Relaxed crystal structures

EuPt4B (P6/mmm), relaxed in PBE:
{"group": "P6/mmm", "cell": {"a": 5.521, "c": 7.635}, "sites": [["Eu", "1a", 0, 0, 0], ["Eu", "1b", 0, 0, 0.5], ["Pt", "2c", "1/3", "2/3", 0], ["Pt", "6i", 0.5, 0, 0.3017], ["B", "2d", "1/3", "2/3", 0.5]]}

EuIr4B4 (P42/n), relaxed in PBE:
{"group": "P4_2/n", "origin": 2, "cell": {"a": 7.691, "c": 3.972}, "sites": [["Eu", "2b", 0.25, 0.25, 0.75], ["Ir", "8g", 0.5934, 0.1395, 0.1424], ["B", "8g", 0.5925, 0.0281, 0.6418]]}

EuRe4B4 (P42/n), relaxed in PBE:
{"group": "P4_2/n", "origin": 2, "cell": {"a": 7.455, "c": 4.242}, "sites": [["Eu", "2b", 0.25, 0.25, 0.75], ["Re", "8g", 0.6178, 0.1231, 0.1129], ["B", "8g", 0.5771, 0.0632, 0.6168]]}

EuOs4B4 (P42/nmc), relaxed in PBE:
{"group": "P4_2/nmc", "origin": 1, "cell": {"a": 5.417, "c": 7.453}, "sites": [["Eu", "2b", 0, 0, 0.5], ["Os", "8g", 0, 0.246, 0.136], ["B", "8g", 0, 0.325, 0.8469]]}

YOs4B4 (P42/nmc), no spin, relaxed in PBE:
{"group": "P4_2/nmc", "origin": 1, "cell": {"a": 5.394, "c": 7.424}, "sites": [["Y", "2b", 0, 0, 0.5], ["Os", "8g", 0, 0.2455, 0.1374], ["B", "8g", 0, 0.3265, 0.8473]]}

YOs4B4 (P42/n), no spin, relaxed in PBE:
{"group": "P4_2/n", "origin": 2, "cell": {"a": 7.548, "c": 4.015}, "sites": [["Y", "2b", 0.25, 0.25, 0.75], ["Os", "8g", 0.604, 0.142, 0.1341], ["B", "8g", 0.5861, 0.0312, 0.6364]]}

EuRe4B4 (P42212), relaxed in PBE:
{"group": "P4_22_12", "cell": {"a": 7.452, "c": 4.239}, "sites": [["Eu", "2a", 0, 0, 0], ["Re", "8g", 0.3815, 0.8594, 0.1079], ["B", "8g", 0.3192, 0.8199, 0.6155]]}
